Relaxed structures: P63/mmc Zr2InN(0001) on P21/c La2Si2O7(011)

10 cells of Zr2InN(0001) on 1 of La2Si2O7(011), with [1-100] along [100]; the film is strained by −3.8% and −4.8% in the plane and +2.9% along its normal. The learned potential PET-MAD placed the film on the substrate, for up to three pairs of terminations. DFT then relaxed up to 6 Å on each side of the interface, with the rest of the substrate held and the rest of the film rigid, and the same atoms of each slab alone.

The interface (20 In, 24 La, 20 N, 84 O, 24 Si and 40 Zr atoms), relaxed in r2SCAN+rVV10:
212
Lattice="5.4243 0 0 -0.0936 15.7818 0 0 0 50.4" pbc="T T F"
La 4.159 8.813 6.857
La 4.361 2.788 7.062
O 2.598 10.458 7.074
O 1.254 2.454 7.29
O -0.059 10.707 7.433
O 0.51 7.665 7.516
O 4.003 0.796 7.675
La 3.93 12.674 8.066
Si 1.398 10.665 8.167
O 2.923 4.249 8.261
O 0.158 4.462 8.332
O 3.037 7.548 8.381
Si 1.486 3.535 8.465
O 5.3 14.545 8.741
Si 1.482 7.847 8.807
O 1.75 12.05 8.899
Si 4.056 15.571 8.923
O 2.789 14.564 9.056
O 1.398 9.43 9.236
La 4.201 5.778 9.708
O 1.453 2.929 10.008
O 0.997 6.945 10.04
O 4.534 12.316 10.153
O 4.272 0.711 10.271
La 1.281 13.653 10.647
O 3.96 10.018 11.227
Si 1.524 3.777 11.395
O 2.748 4.847 11.393
O 3.736 7.356 11.48
Si 4.138 11.605 11.54
O 0.158 4.639 11.674
Si 4.211 0.273 11.821
Si 3.972 8.756 12.217
O 2.79 12.223 12.206
O -0.082 15.005 12.171
O 2.753 15.262 12.248
La 1.401 6.818 12.372
O -0.044 11.924 12.536
O 1.871 2.879 12.686
O 4.497 1.539 12.777
O 5.337 8.669 13.112
O 2.748 8.839 13.32
La 4.075 3.812 13.511
La 1.358 0.878 13.67
La 4.066 13.662 13.944
La 1.349 10.728 14.103
O 2.677 5.701 14.295
O 0.087 5.87 14.502
O 0.927 13.001 14.837
O 3.553 11.661 14.929
O 0.044 2.616 15.078
La 4.023 7.722 15.243
O 2.634 2.317 15.409
Si 1.452 5.784 15.398
O 2.578 15.059 15.367
O -0.011 15.317 15.443
Si 1.214 14.267 15.792
O 5.299 9.881 15.9
Si 1.278 2.92 16.09
O 1.738 7.153 16.198
Si 3.943 10.743 16.194
O 2.71 9.691 16.303
O 1.448 4.509 16.399
La 4.108 0.986 16.883
O 0.888 2.108 17.426
O 1.217 13.835 17.355
O 4.537 7.585 17.469
O 4.113 11.64 17.54
La 1.317 8.707 18.011
O 3.976 5.184 18.495
O 2.715 0.002 18.591
O 3.686 2.54 18.697
Si 1.388 14.732 18.701
Si 4.147 6.773 18.804
O 0.031 15.594 18.995
Si 4.117 11.208 19.103
Si 3.973 3.909 19.497
O 2.79 7.377 19.486
O 5.342 10.158 19.451
O 2.753 10.415 19.528
La 1.401 1.971 19.652
O 5.38 7.077 19.816
O 1.778 13.814 19.966
O 4.404 12.474 20.057
O 5.337 3.823 20.392
O 2.748 3.993 20.6
La 3.982 14.747 20.791
La 1.264 11.813 20.95
La 4.066 8.816 21.224
La 1.349 5.881 21.383
O 2.677 0.854 21.575
O 0.087 1.024 21.782
O 0.927 8.154 22.117
O 3.553 6.814 22.209
O -0.049 13.551 22.358
La 4.023 2.875 22.523
O 2.578 10.213 22.647
Si 1.448 0.958 22.66
O -0.002 10.469 22.731
O 2.522 13.257 22.748
Si 1.218 9.413 23.08
O 5.276 5.054 23.238
O 1.714 2.356 23.401
Si 1.168 13.895 23.385
O 2.716 4.826 23.546
Si 3.91 5.926 23.499
O 1.354 15.491 23.686
La 4.045 11.864 24.224
O 1.169 8.937 24.636
O 4.538 2.379 24.746
O 3.978 6.844 24.839
O 0.743 13.218 24.783
La 1.17 3.921 25.172
O 2.52 10.926 25.777
Si 1.266 9.905 25.951
O 0.008 10.928 26.087
Si 4.037 1.933 26.192
O 3.554 13.438 26.18
O 3.589 0.311 26.333
Si 3.845 6.204 26.356
O 5.103 5.193 26.503
O 2.375 5.55 26.477
O 2.63 2.589 26.644
La 1.357 12.703 26.876
Si 3.959 14.693 27.08
O 5.249 2.154 27.233
O 1.392 9.031 27.294
O 4.058 7.287 27.535
O 0.096 14.775 27.47
La 0.979 6.943 27.68
La 1.553 0.905 27.793
O 2.947 14.638 28.402
In 3.033 14.391 30.58
In 3.162 1.804 30.848
In 0.441 3.323 30.825
In 3.133 4.91 30.816
In 3.129 8.063 30.79
In 0.385 9.632 30.795
In 3.078 11.223 30.774
In 0.356 12.746 30.792
In 0.382 0.149 30.919
In 0.408 6.443 30.943
Zr 3.96 12.801 33.335
Zr 4.021 0.167 33.366
Zr 1.313 1.751 33.409
Zr 4.016 3.333 33.385
Zr 1.301 4.905 33.408
Zr 3.991 6.491 33.387
Zr 1.28 8.067 33.395
Zr 3.977 9.648 33.367
Zr 1.26 11.216 33.385
Zr 1.247 14.364 33.357
N 2.215 0.165 34.697
N 4.915 1.74 34.695
N 2.213 3.328 34.704
N 4.907 4.914 34.704
N 2.183 6.491 34.707
N 4.888 8.069 34.701
N 2.175 9.646 34.699
N 4.861 11.232 34.689
N 2.152 12.797 34.693
N 4.859 14.373 34.687
Zr 0.41 0.175 35.992
Zr 3.113 1.753 35.992
Zr 0.391 3.332 35.992
Zr 3.094 4.91 35.992
Zr 0.372 6.488 35.992
Zr 3.075 8.066 35.992
Zr 0.354 9.644 35.992
Zr 3.057 11.222 35.992
Zr 0.335 12.801 35.992
Zr 3.038 14.379 35.992
In 4.019 0.175 38.519
In 1.297 1.753 38.519
In 4 3.331 38.519
In 1.279 4.909 38.519
In 3.981 6.487 38.519
In 1.26 8.066 38.519
In 3.963 9.644 38.519
In 1.241 11.222 38.519
In 3.944 12.8 38.519
In 1.222 14.378 38.519
Zr 0.413 0.169 41.034
Zr 3.116 1.747 41.034
Zr 0.394 3.325 41.034
Zr 3.097 4.904 41.034
Zr 0.376 6.482 41.034
Zr 3.078 8.06 41.034
Zr 0.357 9.638 41.034
Zr 3.059 11.216 41.034
Zr 0.338 12.794 41.034
Zr 3.041 14.373 41.034
N 2.223 0.167 42.299
N 4.926 1.745 42.299
N 2.204 3.323 42.299
N 4.907 4.901 42.299
N 2.185 6.48 42.299
N 4.888 8.058 42.299
N 2.167 9.636 42.299
N 4.869 11.214 42.299
N 2.148 12.792 42.299
N 4.851 14.37 42.299
Zr 4.029 0.168 43.609
Zr 1.307 1.747 43.609
Zr 4.01 3.325 43.609
Zr 1.289 4.903 43.609
Zr 3.991 6.481 43.609
Zr 1.27 8.059 43.609
Zr 3.973 9.638 43.609
Zr 1.251 11.216 43.609
Zr 3.954 12.794 43.609
Zr 1.232 14.372 43.609

The strained slab of P63/mmc Zr2InN(0001) alone (20 In, 20 N and 40 Zr atoms), relaxed in r2SCAN+rVV10:
80
Lattice="5.4243 0 0 -0.0936 15.7818 0 0 0 25.92" pbc="T T F"
In 0.383 0.157 6.553
In 3.085 1.736 6.553
In 0.364 3.314 6.553
In 3.067 4.893 6.553
In 0.346 6.47 6.553
In 3.048 8.049 6.553
In 0.327 9.627 6.553
In 3.029 11.205 6.553
In 0.308 12.783 6.554
In 3.011 14.362 6.553
Zr 3.989 0.159 9.117
Zr 1.268 1.737 9.117
Zr 3.97 3.315 9.117
Zr 1.249 4.893 9.117
Zr 3.952 6.471 9.117
Zr 1.23 8.049 9.117
Zr 3.933 9.628 9.117
Zr 1.212 11.206 9.117
Zr 3.914 12.784 9.117
Zr 1.193 14.362 9.117
N 2.177 0.16 10.44
N 4.88 1.738 10.44
N 2.159 3.317 10.44
N 4.861 4.895 10.44
N 2.14 6.473 10.44
N 4.843 8.051 10.44
N 2.121 9.629 10.44
N 4.824 11.207 10.44
N 2.102 12.786 10.44
N 4.805 14.364 10.44
Zr 0.365 0.162 11.732
Zr 3.068 1.74 11.732
Zr 0.346 3.318 11.732
Zr 3.049 4.897 11.732
Zr 0.327 6.475 11.732
Zr 3.03 8.053 11.732
Zr 0.309 9.631 11.732
Zr 3.011 11.209 11.732
Zr 0.29 12.787 11.732
Zr 2.993 14.366 11.732
In 3.974 0.162 14.259
In 1.252 1.74 14.259
In 3.955 3.318 14.259
In 1.234 4.896 14.259
In 3.936 6.474 14.259
In 1.215 8.053 14.259
In 3.918 9.631 14.259
In 1.196 11.209 14.259
In 3.899 12.787 14.259
In 1.177 14.365 14.259
Zr 0.368 0.156 16.774
Zr 3.071 1.734 16.774
Zr 0.349 3.312 16.774
Zr 3.052 4.89 16.774
Zr 0.33 6.469 16.774
Zr 3.033 8.047 16.774
Zr 0.312 9.625 16.774
Zr 3.014 11.203 16.774
Zr 0.293 12.781 16.774
Zr 2.996 14.36 16.774
N 2.178 0.154 18.039
N 4.88 1.732 18.039
N 2.159 3.31 18.039
N 4.862 4.888 18.039
N 2.14 6.466 18.039
N 4.843 8.045 18.039
N 2.122 9.623 18.039
N 4.824 11.201 18.039
N 2.103 12.779 18.039
N 4.806 14.357 18.039
Zr 3.984 0.155 19.349
Zr 1.262 1.733 19.349
Zr 3.965 3.312 19.349
Zr 1.243 4.89 19.349
Zr 3.946 6.468 19.349
Zr 1.225 8.046 19.349
Zr 3.927 9.624 19.349
Zr 1.206 11.203 19.349
Zr 3.909 12.781 19.349
Zr 1.187 14.359 19.349

The interface (20 In, 24 La, 20 N, 84 O, 24 Si and 40 Zr atoms), relaxed in r2SCAN+rVV10:
212
Lattice="5.4243 0 0 -0.0936 15.7818 0 0 0 50.4" pbc="T T F"
La 4.159 8.813 6.696
La 4.361 2.788 6.902
O 2.598 10.458 6.914
O 1.254 2.454 7.13
O -0.059 10.707 7.273
O 0.51 7.665 7.355
O 4.003 0.796 7.515
La 3.93 12.674 7.906
Si 1.398 10.665 8.007
O 2.923 4.249 8.101
O 0.158 4.462 8.172
O 3.037 7.548 8.221
Si 1.486 3.535 8.305
Si 1.482 7.847 8.646
O 5.3 14.545 8.581
O 1.75 12.05 8.738
Si 4.056 15.571 8.763
O 2.789 14.564 8.896
O 1.398 9.43 9.076
La 4.201 5.778 9.547
O 1.453 2.929 9.848
O 0.997 6.945 9.88
O 4.534 12.316 9.993
O 4.272 0.711 10.11
La 1.281 13.653 10.487
O 3.96 10.018 11.067
Si 1.524 3.777 11.234
O 2.748 4.847 11.233
O 3.736 7.356 11.32
Si 4.138 11.605 11.38
O 0.158 4.639 11.514
Si 4.211 0.273 11.661
O 2.79 12.223 12.046
O -0.082 15.005 12.011
Si 3.972 8.756 12.057
O 2.753 15.262 12.088
La 1.401 6.818 12.212
O -0.044 11.924 12.376
O 1.871 2.879 12.525
O 4.497 1.539 12.617
O 5.337 8.669 12.952
O 2.748 8.839 13.159
La 4.075 3.812 13.351
La 1.358 0.878 13.51
La 4.066 13.662 13.784
La 1.349 10.728 13.943
O 2.677 5.701 14.134
O 0.087 5.87 14.342
O 0.927 13.001 14.677
O 3.553 11.661 14.768
O 0.044 2.616 14.918
La 4.023 7.722 15.082
O 2.634 2.317 15.248
Si 1.452 5.784 15.237
O 2.578 15.059 15.206
O -0.011 15.317 15.283
Si 1.214 14.267 15.632
O 5.299 9.881 15.739
Si 1.278 2.92 15.93
O 1.738 7.153 16.037
Si 3.943 10.743 16.033
O 2.71 9.691 16.143
O 1.448 4.509 16.239
La 4.108 0.986 16.723
O 1.217 13.835 17.194
O 0.888 2.108 17.266
O 4.537 7.585 17.308
O 4.113 11.64 17.38
La 1.317 8.707 17.851
O 3.976 5.184 18.335
O 2.715 0.002 18.431
O 3.686 2.54 18.537
Si 1.388 14.732 18.541
Si 4.147 6.773 18.644
O 0.031 15.594 18.835
Si 4.117 11.208 18.942
Si 3.973 3.909 19.337
O 2.79 7.377 19.326
O 5.342 10.158 19.291
O 2.753 10.415 19.368
La 1.401 1.971 19.492
O 5.38 7.077 19.656
O 1.778 13.814 19.805
O 4.404 12.474 19.897
O 5.337 3.823 20.232
O 2.748 3.993 20.44
La 3.982 14.747 20.631
La 1.264 11.813 20.79
La 4.066 8.816 21.064
La 1.349 5.881 21.223
O 2.677 0.854 21.414
O 0.087 1.024 21.622
O 3.553 6.814 22.048
O 0.927 8.154 21.957
O -0.049 13.551 22.198
La 4.023 2.875 22.362
O 2.556 13.286 22.442
Si 1.451 0.93 22.505
O 2.578 10.213 22.486
O 0.003 10.422 22.589
Si 1.229 9.395 22.97
O 5.312 5.118 23.085
Si 1.216 13.851 23.175
O 1.73 2.311 23.285
Si 3.931 5.954 23.342
O 2.741 4.851 23.379
O 1.351 15.449 23.522
La 4.061 11.86 23.99
O 0.859 12.989 24.473
O 4.545 2.703 24.562
O 1.193 8.976 24.595
O 4 6.924 24.673
La 1.198 3.952 24.981
O 3.447 13.674 25.429
O 2.585 10.902 25.735
O 3.709 0.528 25.813
Si 1.241 10.021 25.897
O -0.013 11.016 25.922
Si 4.087 2.148 25.984
O 2.439 5.536 26.221
Si 3.852 6.266 26.175
Si 4.073 14.821 26.33
O 5.122 5.311 26.357
O 2.671 2.717 26.482
O 0.229 14.808 26.521
La 1.524 12.806 26.656
O 5.309 2.339 27.006
La 1.571 0.817 27.232
La 1.075 6.992 27.275
O 3.862 7.385 27.419
O 1.248 9.327 27.436
O 3.26 14.678 27.762
Zr 3.777 7.966 29.598
Zr 1.04 9.646 29.633
Zr 3.625 14.42 29.801
Zr 3.744 4.957 30.047
Zr 3.699 11.232 30.049
Zr 3.764 1.752 30.136
Zr 1.031 3.341 30.061
Zr 0.964 12.825 30.171
Zr 1.033 0.18 30.328
Zr 1.034 6.502 30.298
N 2.798 9.641 31.192
N 0.089 8.143 31.266
N 0.084 11.197 31.291
N 2.802 12.803 31.34
N 2.903 0.192 31.434
N 0.132 1.809 31.444
N 2.836 3.358 31.382
N 0.097 4.878 31.396
N 2.915 6.518 31.363
N 0.01 14.353 31.421
Zr 4.608 9.627 32.515
Zr 1.939 8.133 32.56
Zr 1.87 11.191 32.603
Zr 4.57 12.796 32.65
Zr 4.661 0.167 32.702
Zr 1.954 1.797 32.709
Zr 4.653 3.363 32.68
Zr 1.944 4.926 32.682
Zr 4.634 6.526 32.654
Zr 1.91 14.36 32.674
In 1.063 0.181 35.184
In 3.766 1.76 35.184
In 1.045 3.338 35.184
In 3.747 4.916 35.184
In 1.026 6.494 35.184
In 3.729 8.072 35.184
In 1.007 9.65 35.184
In 3.71 11.229 35.184
In 0.988 12.807 35.184
In 3.691 14.385 35.184
Zr 4.671 0.188 37.706
Zr 1.95 1.766 37.706
Zr 4.652 3.345 37.706
Zr 1.931 4.923 37.706
Zr 4.634 6.501 37.706
Zr 1.912 8.079 37.706
Zr 4.615 9.657 37.706
Zr 1.894 11.235 37.706
Zr 4.596 12.814 37.706
Zr 1.875 14.392 37.706
N 2.862 0.188 39.018
N 0.141 1.766 39.018
N 2.844 3.344 39.018
N 0.122 4.922 39.018
N 2.825 6.5 39.018
N 0.104 8.079 39.018
N 2.806 9.657 39.018
N 0.085 11.235 39.018
N 2.788 12.813 39.018
N 0.066 14.391 39.018
Zr 1.052 0.191 40.303
Zr 3.754 1.769 40.303
Zr 1.033 3.347 40.303
Zr 3.736 4.925 40.303
Zr 1.014 6.503 40.303
Zr 3.717 8.081 40.303
Zr 0.996 9.66 40.303
Zr 3.698 11.238 40.303
Zr 0.977 12.816 40.303
Zr 3.68 14.394 40.303
In 4.675 0.176 42.868
In 1.954 1.754 42.868
In 4.656 3.333 42.868
In 1.935 4.911 42.868
In 4.638 6.489 42.868
In 1.916 8.067 42.868
In 4.619 9.645 42.868
In 1.897 11.224 42.868
In 4.6 12.802 42.868
In 1.879 14.38 42.868

The strained slab of P63/mmc Zr2InN(0001) alone (20 In, 20 N and 40 Zr atoms), relaxed in r2SCAN+rVV10:
80
Lattice="5.4243 0 0 -0.0936 15.7818 0 0 0 25.92" pbc="T T F"
Zr 0.791 0.457 6.548
Zr 3.493 2.035 6.548
Zr 0.772 3.613 6.548
Zr 3.475 5.191 6.548
Zr 0.753 6.769 6.548
Zr 3.456 8.348 6.548
Zr 0.734 9.926 6.548
Zr 3.437 11.504 6.548
Zr 0.716 13.082 6.548
Zr 3.418 14.66 6.548
N 2.598 0.457 7.845
N 5.301 2.035 7.845
N 2.58 3.613 7.845
N 5.283 5.192 7.845
N 2.561 6.77 7.845
N 5.264 8.348 7.845
N 2.542 9.926 7.845
N 5.245 11.504 7.845
N 2.524 13.082 7.845
N 5.226 14.661 7.845
Zr 4.408 0.456 9.13
Zr 1.687 2.034 9.13
Zr 4.39 3.612 9.13
Zr 1.668 5.19 9.13
Zr 4.371 6.769 9.13
Zr 1.65 8.347 9.13
Zr 4.352 9.925 9.13
Zr 1.631 11.503 9.13
Zr 4.333 13.081 9.13
Zr 1.612 14.66 9.13
In 0.798 0.452 11.663
In 3.501 2.03 11.663
In 0.78 3.608 11.663
In 3.482 5.186 11.663
In 0.761 6.765 11.663
In 3.464 8.343 11.663
In 0.742 9.921 11.663
In 3.445 11.499 11.663
In 0.723 13.077 11.663
In 3.426 14.655 11.663
Zr 4.406 0.459 14.185
Zr 1.685 2.037 14.185
Zr 4.388 3.615 14.185
Zr 1.666 5.193 14.185
Zr 4.369 6.771 14.185
Zr 1.647 8.35 14.185
Zr 4.35 9.928 14.185
Zr 1.629 11.506 14.185
Zr 4.331 13.084 14.185
Zr 1.61 14.662 14.185
N 2.598 0.458 15.497
N 5.3 2.036 15.497
N 2.579 3.615 15.497
N 5.282 5.193 15.497
N 2.56 6.771 15.497
N 5.263 8.349 15.497
N 2.541 9.927 15.497
N 5.244 11.505 15.497
N 2.523 13.084 15.497
N 5.225 14.662 15.497
Zr 0.787 0.461 16.782
Zr 3.489 2.039 16.782
Zr 0.768 3.617 16.782
Zr 3.471 5.196 16.782
Zr 0.749 6.774 16.782
Zr 3.452 8.352 16.782
Zr 0.731 9.93 16.782
Zr 3.433 11.508 16.782
Zr 0.712 13.086 16.782
Zr 3.415 14.665 16.782
In 4.41 0.447 19.347
In 1.688 2.025 19.347
In 4.391 3.603 19.347
In 1.67 5.181 19.347
In 4.373 6.759 19.347
In 1.651 8.338 19.347
In 4.354 9.916 19.347
In 1.632 11.494 19.347
In 4.335 13.072 19.347
In 1.614 14.65 19.347
